Relaxed crystal structures

SmCu4Al8 (I4/mmm), relaxed in r2SCAN:
{"group": "I4/mmm", "cell": {"a": 8.76, "c": 5.117}, "sites": [["Sm", "2a", 0, 0, 0], ["Cu", "8f", 0.25, 0.25, 0.25], ["Al", "8i", 0.3486, 0, 0], ["Al", "8j", 0.2791, 0.5, 0]]}

HfCu4Al8 (I4/mmm), relaxed in r2SCAN:
{"group": "I4/mmm", "cell": {"a": 8.637, "c": 5.016}, "sites": [["Hf", "2a", 0, 0, 0], ["Cu", "8f", 0.25, 0.25, 0.25], ["Al", "8i", 0.3454, 0, 0], ["Al", "8j", 0.2853, 0.5, 0]]}

ZrCu4Al8 (I4/mmm), relaxed in r2SCAN:
{"group": "I4/mmm", "cell": {"a": 8.472, "c": 5.384}, "sites": [["Zr", "2a", 0, 0, 0], ["Al", "8f", 0.25, 0.25, 0.25], ["Al", "8i", 0.3489, 0, 0], ["Cu", "8j", 0.2757, 0.5, 0]]}

SmAu4Al8 (I4/mmm), relaxed in r2SCAN:
{"group": "I4/mmm", "cell": {"a": 8.891, "c": 5.732}, "sites": [["Sm", "2a", 0, 0, 0], ["Au", "8f", 0.25, 0.25, 0.25], ["Al", "8i", 0.3515, 0, 0], ["Al", "8j", 0.2814, 0.5, 0]]}

ZrCu4Al8 (I4/mmm), relaxed in BEEF-vdW:
{"group": "I4/mmm", "cell": {"a": 8.709, "c": 5.119}, "sites": [["Zr", "2a", 0, 0, 0], ["Cu", "8f", 0.25, 0.25, 0.25], ["Al", "8i", 0.3455, 0, 0], ["Al", "8j", 0.2841, 0.5, 0]]}

SmCu4Al8 (I4/mmm), relaxed in BEEF-vdW:
{"group": "I4/mmm", "cell": {"a": 8.865, "c": 5.164}, "sites": [["Sm", "2a", 0, 0, 0], ["Cu", "8f", 0.25, 0.25, 0.25], ["Al", "8i", 0.3493, 0, 0], ["Al", "8j", 0.2796, 0.5, 0]]}
